Relaxed structures from a DFT study of NH on Se's site in free-standing monolayer InSe

They can include metastable forms and reference structures, such as a clean host or a free molecule. Learned potentials proposed many of the starting structures, and made any amorphous part.

A slab (HIn72NSe71, charge -2), relaxed in r2SCAN+rVV10:
145
Lattice="24.0428 0 0 -12.0214 20.8217 0 0 0 21" pbc="T T F"
Se 4.048 2.306 7.764
Se 19.998 2.306 7.764
Se -2.01 5.827 7.763
Se 2.015 5.828 7.761
Se -9.987 19.643 7.759
Se 9.989 19.644 7.766
Se 0.003 2.318 7.869
Se 8.027 2.324 7.877
Se 12.024 2.322 7.895
Se 16.02 2.322 7.88
Se 6.016 5.79 7.88
Se 10.023 5.791 7.896
Se 14.024 5.79 7.895
Se 18.03 5.79 7.879
Se -4.014 9.264 7.874
Se 0.003 9.274 7.852
Se 4.02 9.265 7.878
Se 8.02 9.259 7.896
Se 12.023 9.259 7.905
Se 16.026 9.259 7.893
Se -6.012 12.727 7.889
Se -2.002 12.736 7.869
Se 2.009 12.736 7.872
Se 6.017 12.728 7.895
Se 10.021 12.726 7.896
Se 14.025 12.726 7.893
Se -8.012 16.189 7.877
Se -3.999 16.195 7.869
Se 0.003 16.2 7.88
Se 4.005 16.195 7.875
Se 8.016 16.189 7.881
Se 12.022 16.197 7.884
Se -5.994 19.663 7.854
Se -1.994 19.668 7.872
Se 2 19.668 7.875
Se 5.998 19.661 7.858
In 3.992 0.012 9.07
In 8.019 0.004 9.139
In 16.029 0.003 9.144
In 20.052 0.015 9.074
In 2.072 3.515 9.053
In 5.993 3.457 9.128
In 18.054 3.458 9.128
In 21.976 3.512 9.053
In -3.98 6.935 9.125
In 0.003 6.927 9.07
In 3.984 6.935 9.126
In -2.001 10.418 9.136
In 2.006 10.418 9.138
In -10.011 17.386 9.126
In -6.005 17.355 9.137
In 6.011 17.355 9.145
In 10.014 17.384 9.131
In 12.024 20.75 9.053
In 12.024 0.003 9.159
In 10.019 3.477 9.171
In 14.028 3.477 9.172
In 8.013 6.943 9.166
In 12.024 6.944 9.178
In 16.034 6.943 9.163
In -6.009 10.414 9.166
In 6.014 10.414 9.171
In 10.019 10.417 9.179
In 14.028 10.417 9.176
In -8.014 13.885 9.167
In -4.004 13.887 9.153
In 0.003 13.884 9.151
In 4.008 13.887 9.159
In 8.019 13.886 9.173
In 12.024 13.89 9.165
In -2.003 17.357 9.152
In 2.007 17.357 9.155
H 0.002 2.318 10.935
In 3.987 0.016 11.869
In 8.011 0.008 11.928
In 12.024 0.004 11.949
In 16.038 0.007 11.933
In 20.059 0.019 11.873
In 0.004 0.1 11.859
In -1.92 3.425 11.857
In 1.924 3.43 11.857
In 5.953 3.454 11.925
In 18.093 3.456 11.925
In -3.958 6.904 11.922
In 0.002 6.919 11.868
In 3.961 6.903 11.924
In -2 10.408 11.924
In 2.005 10.408 11.927
In -4.005 13.886 11.943
In 0.002 13.881 11.942
In 4.009 13.886 11.949
In -10.028 17.42 11.923
In -6.014 17.36 11.926
In -2.005 17.358 11.943
In 2.009 17.358 11.946
In 6.019 17.36 11.933
In 10.031 17.421 11.928
N 0.004 2.32 11.965
In 10.006 3.471 11.962
In 14.041 3.471 11.962
In 8.004 6.938 11.955
In 12.024 6.942 11.969
In 16.042 6.939 11.953
In -5.998 10.405 11.956
In 6.003 10.405 11.962
In 10.017 10.418 11.97
In 14.03 10.418 11.967
In -8.016 13.899 11.958
In 8.021 13.901 11.964
In 12.024 13.899 11.955
Se 3.916 2.304 13.183
Se 7.976 2.318 13.208
Se 12.023 2.316 13.228
Se 16.071 2.319 13.209
Se 20.129 2.308 13.187
Se -1.944 5.714 13.182
Se 1.948 5.716 13.186
Se 5.981 5.77 13.196
Se 10.01 5.786 13.237
Se 14.038 5.786 13.236
Se 18.066 5.772 13.195
Se -3.985 9.224 13.203
Se 0.001 9.221 13.175
Se 3.988 9.223 13.206
Se 8.009 9.252 13.237
Se 12.025 9.259 13.241
Se 16.039 9.253 13.233
Se -6.006 12.73 13.223
Se -2.001 12.718 13.213
Se 2.004 12.718 13.216
Se 6.011 12.73 13.229
Se 10.024 12.74 13.238
Se 14.026 12.74 13.235
Se -8.033 16.234 13.203
Se -4.014 16.204 13.215
Se 0.001 16.198 13.216
Se 4.017 16.204 13.22
Se 8.037 16.234 13.211
Se 12.025 16.237 13.195
Se -6.041 19.688 13.174
Se -2.012 19.673 13.217
Se 2.015 19.673 13.22
Se 6.045 19.688 13.182
Se -10.05 19.755 13.185
Se 10.055 19.759 13.187

A slab (HIn72NSe71, charge -2), relaxed in r2SCAN+rVV10:
145
Lattice="24.0428 0 0 -12.0214 20.8217 0 0 0 21" pbc="T T F"
Se 4.048 2.304 7.768
Se 20.005 2.305 7.765
Se -2.006 5.823 7.764
Se 2.017 5.823 7.768
Se -9.984 19.643 7.764
Se 9.995 19.642 7.766
Se 0.003 2.315 7.878
Se 8.028 2.321 7.875
Se 12.026 2.32 7.89
Se 16.024 2.321 7.875
Se 6.017 5.787 7.879
Se 10.024 5.788 7.892
Se 14.027 5.788 7.89
Se 18.036 5.786 7.881
Se -4.011 9.261 7.876
Se 0.005 9.271 7.855
Se 4.021 9.261 7.875
Se 8.022 9.256 7.892
Se 12.026 9.256 7.9
Se 16.03 9.257 7.89
Se -6.009 12.725 7.889
Se -2.001 12.732 7.868
Se 2.01 12.732 7.869
Se 6.019 12.724 7.89
Se 10.023 12.723 7.89
Se 14.028 12.723 7.89
Se -8.01 16.187 7.876
Se -3.998 16.192 7.868
Se 0.005 16.197 7.876
Se 4.007 16.192 7.867
Se 8.019 16.186 7.874
Se 12.026 16.196 7.881
Se -5.993 19.66 7.854
Se -1.993 19.666 7.869
Se 2.002 19.665 7.868
Se 6.003 19.66 7.855
In 3.995 0.011 9.074
In 8.021 0.002 9.138
In 16.03 0.001 9.137
In 20.058 0.013 9.073
In 2.072 3.509 9.06
In 5.995 3.455 9.128
In 18.058 3.453 9.128
In 21.977 3.512 9.06
In -3.975 6.932 9.128
In 0.004 6.924 9.074
In 3.987 6.933 9.128
In -1.999 10.415 9.138
In 2.009 10.415 9.138
In 0.005 13.882 9.148
In -10.009 17.383 9.127
In -6.004 17.353 9.137
In -2 17.354 9.148
In 2.01 17.354 9.148
In 6.013 17.352 9.137
In 10.017 17.381 9.127
In 12.027 20.747 9.059
In 12.027 0 9.153
In 10.021 3.474 9.167
In 14.031 3.474 9.166
In 8.015 6.94 9.163
In 12.026 6.941 9.173
In 16.036 6.941 9.161
In -6.007 10.411 9.166
In 6.016 10.411 9.167
In 10.021 10.414 9.173
In 14.031 10.414 9.172
In -8.012 13.884 9.166
In -4.001 13.884 9.152
In 4.01 13.885 9.153
In 8.021 13.883 9.166
In 12.026 13.887 9.161
H 0.003 2.316 10.942
In 3.989 0.014 11.873
In 8.013 0.006 11.927
In 12.027 0.002 11.943
In 16.039 0.005 11.926
In 20.064 0.017 11.871
In 0.006 0.096 11.863
In -1.917 3.426 11.864
In 1.925 3.425 11.864
In 5.956 3.452 11.925
In 18.097 3.45 11.925
In -3.953 6.9 11.925
In 0.004 6.917 11.872
In 3.965 6.901 11.925
In 16.045 6.936 11.95
In -1.999 10.406 11.926
In 2.008 10.406 11.927
In -4.003 13.883 11.943
In 0.004 13.879 11.939
In 4.012 13.884 11.943
In 12.026 13.897 11.95
In -10.025 17.418 11.924
In -6.012 17.357 11.926
In -2.003 17.355 11.939
In 2.011 17.355 11.939
In 6.021 17.357 11.926
In 10.034 17.416 11.924
N 0.003 2.315 11.971
In 10.008 3.468 11.958
In 14.044 3.469 11.957
In 8.007 6.936 11.952
In 12.027 6.939 11.964
In -5.996 10.403 11.956
In 6.004 10.403 11.958
In 10.02 10.415 11.964
In 14.033 10.415 11.963
In -8.013 13.897 11.956
In 8.023 13.897 11.956
Se 3.921 2.302 13.188
Se 7.979 2.315 13.206
Se 12.026 2.313 13.222
Se 16.072 2.315 13.205
Se 20.131 2.303 13.19
Se -1.941 5.714 13.191
Se 1.951 5.714 13.188
Se 5.985 5.768 13.197
Se 10.013 5.783 13.232
Se 14.04 5.783 13.232
Se 18.068 5.768 13.193
Se -3.983 9.222 13.204
Se 0.005 9.221 13.175
Se 3.992 9.222 13.206
Se 8.012 9.25 13.232
Se 16.041 9.249 13.232
Se 12.026 9.257 13.236
Se -6.005 12.728 13.222
Se -1.999 12.717 13.213
Se 2.007 12.717 13.213
Se 6.013 12.728 13.222
Se 10.025 12.737 13.232
Se 14.027 12.736 13.232
Se -8.03 16.231 13.204
Se -4.011 16.202 13.213
Se 0.004 16.197 13.211
Se 4.019 16.203 13.213
Se 8.038 16.23 13.205
Se 12.026 16.233 13.193
Se -6.036 19.684 13.175
Se -2.007 19.671 13.213
Se 2.017 19.671 13.214
Se 6.047 19.685 13.173
Se -10.047 19.753 13.191
Se 10.057 19.752 13.188

A slab (HIn72NSe71, charge -2), relaxed in r2SCAN+rVV10:
145
Lattice="24.0428 0 0 -12.0214 20.8217 0 0 0 21" pbc="T T F"
Se 0 2.314 7.568
Se 4.018 2.307 7.691
Se 8.019 2.315 7.749
Se 20.028 2.313 7.707
Se -2.007 5.797 7.707
Se 2.004 5.796 7.69
Se 6.018 5.788 7.73
Se -0.003 9.272 7.73
Se 4.01 9.258 7.748
Se -10.008 19.656 7.707
Se -5.996 19.654 7.732
Se 6.004 19.661 7.73
Se 10.014 19.66 7.707
Se 12.03 2.318 7.766
Se 16.037 2.32 7.765
Se 10.027 5.788 7.761
Se 14.034 5.789 7.776
Se 18.034 5.79 7.765
Se -4.01 9.253 7.781
Se 8.022 9.26 7.76
Se 12.031 9.259 7.781
Se 16.033 9.258 7.79
Se -6.012 12.724 7.796
Se -2.007 12.731 7.769
Se 2.005 12.733 7.755
Se 6.018 12.729 7.765
Se 10.026 12.73 7.775
Se 14.032 12.726 7.789
Se -8.016 16.194 7.782
Se -4.004 16.19 7.77
Se 0.002 16.196 7.765
Se 4.009 16.196 7.755
Se 8.023 16.199 7.763
Se 12.028 16.193 7.762
Se -1.996 19.663 7.756
Se 2.005 19.667 7.755
In 0.004 0.047 8.934
In -1.962 3.451 8.934
In 1.97 3.451 8.922
In 4.011 0.002 8.98
In 8.014 -0.001 9.019
In 12.026 0.001 9.034
In 16.036 -0.001 9.025
In 20.039 0.002 8.984
In 5.995 3.469 8.999
In 10.017 3.471 9.034
In 14.034 3.471 9.047
In 18.056 3.468 9.029
In -3.99 6.926 9.038
In 0.003 6.943 8.978
In 3.998 6.927 8.998
In 8.012 6.94 9.022
In 12.026 6.941 9.048
In -1.997 10.412 9.036
In 2.002 10.412 9.018
In 6.011 10.41 9.033
In 10.02 10.415 9.047
In 0.003 13.882 9.041
In 4.01 13.884 9.033
In 8.019 13.889 9.045
In -10.023 17.375 9.037
In -6.006 17.357 9.039
In -2.002 17.354 9.042
In 2.008 17.355 9.034
In 6.014 17.359 9.024
In 10.029 17.373 9.026
In 16.038 6.94 9.057
In -6.005 10.408 9.072
In 14.03 10.414 9.066
In -8.014 13.888 9.072
In -4.003 13.884 9.059
In 12.026 13.891 9.054
In 0.006 0.227 11.726
In -1.805 3.362 11.726
In 1.814 3.361 11.713
In 4.003 0.009 11.77
In 8.006 0.005 11.809
In 12.025 0.004 11.823
In 16.044 0.005 11.815
In 20.05 0.009 11.774
In 5.949 3.464 11.792
In 10.004 3.467 11.825
In 14.045 3.467 11.838
In 18.1 3.464 11.822
In -3.96 6.893 11.831
In 0.006 6.933 11.768
In 3.971 6.891 11.791
In 8.003 6.935 11.813
In 12.025 6.939 11.839
In 16.047 6.935 11.847
In -1.993 10.404 11.826
In 2.003 10.402 11.809
In 6.001 10.401 11.824
In 10.017 10.415 11.838
In -4.003 13.884 11.848
In 0.005 13.88 11.832
In 4.012 13.883 11.823
In 8.021 13.901 11.837
In 12.025 13.899 11.844
In -10.038 17.415 11.829
In -6.013 17.364 11.829
In -2.003 17.356 11.832
In 2.011 17.356 11.825
In 6.022 17.364 11.815
In 10.045 17.414 11.819
In -5.993 10.402 11.863
In 14.032 10.415 11.857
In -8.015 13.902 11.863
N 0.006 2.317 12.408
Se 3.892 2.325 13.019
Se 20.162 2.32 13.034
Se -1.935 5.679 13.034
Se 1.955 5.68 13.018
Se -10.075 19.776 13.035
Se 10.086 19.771 13.033
Se 7.97 2.321 13.075
Se 12.021 2.317 13.099
Se 16.074 2.316 13.091
Se 5.989 5.772 13.074
Se 10.007 5.782 13.098
Se 14.033 5.781 13.114
Se 18.061 5.771 13.107
Se -3.977 9.218 13.104
Se 0.009 9.226 13.083
Se 3.991 9.213 13.074
Se 8.007 9.246 13.098
Se 16.037 9.249 13.129
Se 12.019 9.253 13.117
Se -6.005 12.728 13.127
Se -1.995 12.717 13.11
Se 2.011 12.714 13.095
Se 6.013 12.723 13.098
Se 10.019 12.733 13.112
Se 14.023 12.735 13.128
Se -8.033 16.24 13.105
Se -4.01 16.206 13.111
Se 0.006 16.199 13.102
Se 4.02 16.2 13.095
Se 8.039 16.233 13.09
Se 12.022 16.226 13.105
Se -6.03 19.687 13.085
Se -2.01 19.677 13.096
Se 2.015 19.674 13.096
Se 6.039 19.681 13.083
H 0.014 2.323 13.432

A slab (HIn72NSe71, charge +1, net moment 1 μB), relaxed in HSE06:
145
Lattice="24.2335 0 0 -12.1167 20.9868 0 0 0 21" pbc="T T F"
Se 4.09 2.32 7.789
Se 2.054 5.872 7.77
Se -10.061 19.783 7.788
Se 10.078 19.771 7.772
Se 0.058 2.298 7.873
Se 8.096 2.332 7.892
Se 12.117 2.333 7.908
Se 16.138 2.328 7.886
Se 20.135 2.293 7.904
Se 6.075 5.83 7.895
Se 10.105 5.83 7.911
Se 14.132 5.83 7.917
Se 18.159 5.839 7.876
Se -2.016 5.9 7.902
Se -4.045 9.345 7.884
Se 4.053 9.338 7.896
Se 8.087 9.327 7.912
Se 12.12 9.326 7.921
Se 16.154 9.331 7.916
Se 0.008 9.361 7.854
Se -6.059 12.825 7.907
Se -2.017 12.83 7.894
Se 2.026 12.835 7.888
Se 6.066 12.822 7.906
Se 10.102 12.818 7.912
Se 14.139 12.819 7.911
Se -8.069 16.308 7.891
Se -4.031 16.318 7.889
Se 0.002 16.323 7.894
Se 4.034 16.313 7.889
Se 8.076 16.306 7.897
Se 12.124 16.308 7.894
Se -6.039 19.811 7.867
Se -2.01 19.817 7.889
Se 2.017 19.818 7.895
Se 6.033 19.797 7.856
In -2.02 3.498 8.865
In 2.135 3.559 9.036
In 12.122 20.857 9.036
In 6.066 3.485 9.124
In 18.116 3.523 9.137
In 0.089 7.04 9.086
In 4.049 7 9.121
In 20.144 7.035 9.135
In -2.013 10.502 9.137
In 2.031 10.51 9.136
In 0.005 13.994 9.149
In -10.083 17.488 9.124
In -6.049 17.485 9.136
In -2.017 17.488 9.148
In 2.019 17.484 9.15
In 6.05 17.471 9.138
In 10.1 17.479 9.122
In 8.083 20.887 9.088
In -8.074 20.985 9.074
In -4.03 20.982 9.137
In 4.034 20.977 9.139
In 10.1 3.5 9.165
In 14.125 3.497 9.165
In 8.088 6.997 9.163
In 12.113 6.998 9.176
In 16.141 7.005 9.163
In -6.063 10.504 9.164
In 6.071 10.496 9.164
In 10.1 10.492 9.175
In 14.132 10.496 9.175
In -8.078 13.988 9.164
In -4.036 13.995 9.153
In 4.045 13.988 9.154
In 8.083 13.98 9.165
In 12.12 13.981 9.163
In -0.002 20.983 9.154
H 0.017 2.321 10.864
In 0.004 0.06 11.834
In 1.969 3.465 11.834
In 4.031 0.004 11.879
In 8.074 -0.001 11.935
N 0.013 2.325 11.891
In 6.011 3.485 11.93
In 18.162 3.524 11.929
In 0.081 7.027 11.877
In 4.021 6.955 11.93
In 20.166 6.994 11.927
In -2.012 10.492 11.936
In 2.028 10.498 11.937
In 0.005 13.991 11.949
In -10.11 17.537 11.93
In -6.059 17.493 11.934
In -2.021 17.49 11.949
In 2.022 17.486 11.95
In 6.059 17.48 11.939
In 10.124 17.525 11.931
In 8.091 20.902 11.88
In 4.045 20.982 11.938
In -1.858 3.405 12
In 10.083 3.497 11.965
In 14.138 3.495 11.967
In 8.076 6.991 11.963
In 12.111 6.995 11.976
In 16.149 7 11.967
In -6.054 10.494 11.966
In 6.061 10.484 11.964
In 10.097 10.494 11.976
In 14.134 10.499 11.976
In -8.084 14.004 11.964
In -4.038 13.995 11.952
In 4.045 13.988 11.954
In 8.088 13.995 11.965
In 12.12 13.995 11.963
In -0.003 20.984 11.954
Se 20.281 2.304 13.055
Se -1.951 5.77 13.054
Se 3.938 2.321 13.157
Se 8.036 2.331 13.19
Se 12.115 2.329 13.212
Se 16.191 2.326 13.203
Se 1.978 5.742 13.174
Se 6.036 5.81 13.189
Se 10.09 5.824 13.225
Se 14.143 5.824 13.222
Se 18.191 5.821 13.218
Se -4.016 9.3 13.202
Se 0.007 9.307 13.186
Se 4.023 9.289 13.185
Se 8.074 9.319 13.224
Se 12.119 9.327 13.23
Se 16.165 9.325 13.222
Se -6.056 12.829 13.211
Se -2.016 12.814 13.198
Se 2.023 12.818 13.203
Se 6.062 12.824 13.213
Se 10.103 12.833 13.224
Se 14.138 12.835 13.224
Se -4.046 16.329 13.202
Se 0.001 16.323 13.202
Se 4.047 16.324 13.204
Se -8.097 16.36 13.189
Se 8.104 16.357 13.186
Se 12.123 16.352 13.19
Se -6.087 19.838 13.168
Se -2.028 19.824 13.202
Se 2.031 19.824 13.199
Se 6.079 19.826 13.188
Se -10.138 19.914 13.158
Se 10.153 19.901 13.175

A slab (HIn72NSe71, charge +1, net moment 1 μB), relaxed in rev-vdW-DF2:
145
Lattice="24.2958 0 0 -12.1479 21.0408 0 0 0 21" pbc="T T F"
Se 2.043 5.877 7.737
Se 10.106 19.84 7.737
Se 0.02 2.327 7.815
Se 4.087 2.329 7.757
Se 20.222 2.314 7.788
Se -2.017 5.878 7.789
Se 0.007 9.369 7.818
Se -2.022 12.866 7.843
Se 2.026 12.863 7.844
Se -4.041 16.358 7.848
Se 0.003 16.363 7.847
Se 4.045 16.361 7.843
Se -10.097 19.843 7.756
Se -6.057 19.863 7.834
Se -2.015 19.868 7.848
Se 2.019 19.865 7.841
Se 6.062 19.857 7.816
Se 8.114 2.34 7.851
Se 12.146 2.338 7.86
Se 16.179 2.331 7.863
Se 6.079 5.844 7.863
Se 10.129 5.843 7.863
Se 14.164 5.845 7.867
Se 18.217 5.848 7.904
Se 8.106 9.348 7.879
Se 12.153 9.349 7.87
Se -4.053 9.371 7.864
Se 4.057 9.356 7.856
Se 16.193 9.359 7.867
Se -6.075 12.859 7.86
Se 6.078 12.856 7.88
Se 10.13 12.853 7.878
Se 14.177 12.854 7.862
Se -8.093 16.351 7.851
Se 8.099 16.356 7.855
Se 12.152 16.36 7.861
In 2.088 3.545 9.041
In 22.25 3.519 9.029
In 12.147 20.968 9.04
In 4.041 0.004 9.067
In 6.067 3.487 9.116
In 18.226 3.472 9.114
In -4.017 7.027 9.115
In 0.037 7.016 9.07
In 4.029 7.005 9.116
In -2.005 10.533 9.128
In 2.024 10.527 9.128
In -4.044 14.026 9.142
In 0.003 14.029 9.138
In 4.041 14.032 9.142
In -10.11 17.55 9.116
In -6.067 17.529 9.126
In -2.019 17.53 9.137
In 2.024 17.531 9.137
In 6.068 17.531 9.126
In 10.121 17.556 9.114
In -4.041 21.037 9.127
In 0.004 21.036 9.141
In 4.048 21.017 9.126
In 8.114 21.007 9.069
In 10.126 3.507 9.154
In 14.159 3.507 9.154
In 8.104 7.004 9.152
In 12.142 7.015 9.163
In 16.172 7.028 9.153
In -6.081 10.532 9.155
In 6.075 10.514 9.154
In 10.132 10.515 9.162
In 14.168 10.525 9.163
In -8.097 14.024 9.154
In 8.105 14.03 9.153
In 12.159 14.027 9.151
H 0.021 2.326 10.898
In 4.036 0.007 11.881
In 8.099 0 11.933
In 0.002 0.078 11.862
N 0.016 2.329 11.935
In -1.921 3.448 11.866
In 1.958 3.467 11.863
In 6.022 3.487 11.93
In 18.27 3.474 11.933
In -3.997 6.988 11.933
In 0.034 7.009 11.88
In 4.007 6.965 11.931
In -2.003 10.524 11.934
In 2.022 10.518 11.934
In 0.003 14.026 11.946
In -6.073 17.535 11.933
In -2.021 17.532 11.946
In 2.027 17.532 11.945
In 6.075 17.538 11.932
In -10.133 17.589 11.929
In 10.144 17.595 11.929
In 0.004 21.037 11.95
In 4.057 21.021 11.932
In 8.12 21.013 11.879
In 10.113 3.505 11.962
In 14.172 3.505 11.962
In 8.095 6.999 11.96
In 12.141 7.012 11.971
In 16.18 7.024 11.961
In -6.073 10.522 11.963
In 6.066 10.504 11.963
In 10.13 10.517 11.971
In 14.17 10.527 11.971
In -8.102 14.037 11.961
In -4.044 14.025 11.95
In 4.042 14.032 11.95
In 8.11 14.043 11.962
In 12.159 14.037 11.959
Se 3.96 2.323 13.2
Se 8.062 2.337 13.22
Se 12.147 2.332 13.245
Se 16.23 2.328 13.208
Se 20.349 2.312 13.168
Se -1.952 5.769 13.169
Se 1.973 5.765 13.218
Se 6.047 5.825 13.213
Se 18.247 5.83 13.174
Se -4.025 9.328 13.209
Se 0.006 9.32 13.213
Se 4.028 9.312 13.216
Se 8.096 9.341 13.243
Se 2.024 12.848 13.235
Se -6.07 12.863 13.245
Se -2.019 12.851 13.237
Se 6.073 12.859 13.225
Se 10.131 12.866 13.242
Se -8.116 16.398 13.219
Se -4.052 16.368 13.23
Se 0.004 16.363 13.235
Se 4.058 16.371 13.234
Se 8.122 16.404 13.215
Se 12.151 16.398 13.213
Se -6.098 19.886 13.194
Se -2.029 19.873 13.229
Se 2.035 19.871 13.236
Se 6.104 19.882 13.211
Se -10.156 19.956 13.2
Se 10.167 19.956 13.216
Se 10.117 5.838 13.259
Se 14.175 5.839 13.255
Se 12.152 9.349 13.263
Se 16.203 9.352 13.255
Se 14.175 12.867 13.258

A slab (HIn72NSe71), relaxed in rev-vdW-DF2:
145
Lattice="24.2958 0 0 -12.1479 21.0408 0 0 0 21" pbc="T T F"
Se 0 2.338 7.553
Se 4.057 2.337 7.694
Se 20.24 2.337 7.692
Se 6.077 5.846 7.744
Se 18.219 5.846 7.742
Se -2.027 5.851 7.693
Se 2.027 5.852 7.693
Se 0 9.367 7.722
Se 12.148 16.361 7.742
Se -10.119 19.866 7.694
Se -6.061 19.865 7.723
Se 6.06 19.864 7.721
Se 10.118 19.866 7.693
Se 8.097 2.34 7.755
Se 12.147 2.34 7.766
Se 16.198 2.34 7.754
Se 10.123 5.844 7.765
Se 14.172 5.845 7.764
Se -4.051 9.35 7.754
Se 4.051 9.349 7.755
Se 8.099 9.352 7.765
Se 12.148 9.351 7.768
Se 16.197 9.352 7.764
Se -6.076 12.857 7.766
Se -2.026 12.862 7.755
Se 2.025 12.862 7.755
Se 6.076 12.857 7.765
Se 10.123 12.858 7.765
Se 14.173 12.858 7.765
Se -8.101 16.365 7.755
Se -4.047 16.362 7.755
Se -0.001 16.365 7.76
Se 4.046 16.362 7.754
Se 8.101 16.364 7.754
Se -2.022 19.871 7.755
Se 2.02 19.871 7.754
In -0.001 0.047 8.929
In -1.984 3.483 8.929
In 1.984 3.484 8.928
In 4.05 -0.001 8.986
In 12.148 -0.001 9.049
In 20.245 0 8.984
In 6.055 3.503 9.024
In 18.241 3.503 9.021
In -4.037 6.999 9.022
In 0 7.015 8.985
In 4.036 6.999 9.023
In 8.094 7.011 9.048
In 16.202 7.011 9.047
In -2.02 10.519 9.033
In 2.02 10.519 9.034
In -4.049 14.028 9.049
In 0 14.026 9.047
In 4.048 14.028 9.048
In 12.148 14.033 9.047
In -6.073 17.539 9.034
In -2.026 17.535 9.048
In 2.025 17.534 9.047
In 6.073 17.539 9.032
In -10.13 17.552 9.022
In 10.13 17.552 9.021
In -4.053 21.037 9.034
In 4.052 21.037 9.031
In 10.119 3.505 9.053
In 14.177 3.505 9.052
In 12.148 7.012 9.056
In -6.071 10.517 9.052
In 6.071 10.517 9.053
In 10.122 10.521 9.055
In 14.174 10.521 9.055
In -8.099 14.032 9.053
In 8.099 14.031 9.052
In 0 0.216 11.733
In -1.837 3.398 11.733
In 1.837 3.399 11.732
In 4.041 0.005 11.792
In 8.086 0 11.841
In 16.21 0 11.838
In 20.254 0.005 11.79
In 6.008 3.502 11.832
In 18.288 3.502 11.829
In -4.013 6.959 11.83
In 0 7.003 11.791
In 4.012 6.958 11.831
In -2.018 10.509 11.84
In 2.018 10.509 11.84
In -6.081 17.546 11.841
In 6.081 17.545 11.838
In -10.153 17.593 11.831
In 10.153 17.593 11.83
In 12.148 0 11.855
In 10.105 3.503 11.861
In 14.191 3.503 11.859
In 8.084 7.005 11.855
In 12.148 7.01 11.863
In 16.212 7.005 11.854
In -6.062 10.506 11.86
In 6.062 10.506 11.86
In 10.12 10.522 11.863
In 14.176 10.522 11.862
In -8.105 14.045 11.86
In -4.05 14.027 11.855
In 0 14.023 11.855
In 4.049 14.027 11.855
In 8.105 14.045 11.859
In 12.148 14.044 11.854
In -2.028 17.536 11.855
In 2.028 17.536 11.854
N 0 2.338 12.413
Se 3.924 2.343 13.061
Se 8.049 2.341 13.122
Se 12.148 2.34 13.14
Se 16.247 2.341 13.12
Se 20.371 2.342 13.06
Se -1.966 5.735 13.06
Se 1.966 5.735 13.062
Se 6.049 5.831 13.133
Se 10.114 5.843 13.147
Se 14.182 5.843 13.146
Se 18.247 5.83 13.132
Se -4.027 9.307 13.121
Se 0 9.32 13.121
Se 4.027 9.307 13.121
Se 8.092 9.345 13.147
Se 16.204 9.344 13.146
Se 12.148 9.351 13.149
Se -2.025 12.846 13.138
Se 2.026 12.846 13.138
Se -6.076 12.857 13.14
Se 6.076 12.857 13.14
Se 10.126 12.867 13.146
Se 14.169 12.867 13.146
Se -8.126 16.406 13.121
Se -4.06 16.371 13.138
Se 0 16.365 13.141
Se 4.061 16.371 13.137
Se 8.126 16.406 13.12
Se 12.148 16.394 13.132
Se -6.101 19.887 13.122
Se -2.035 19.879 13.138
Se 2.035 19.879 13.137
Se 6.1 19.887 13.119
Se -10.189 19.977 13.061
Se 10.188 19.978 13.06
H 0 2.338 13.447
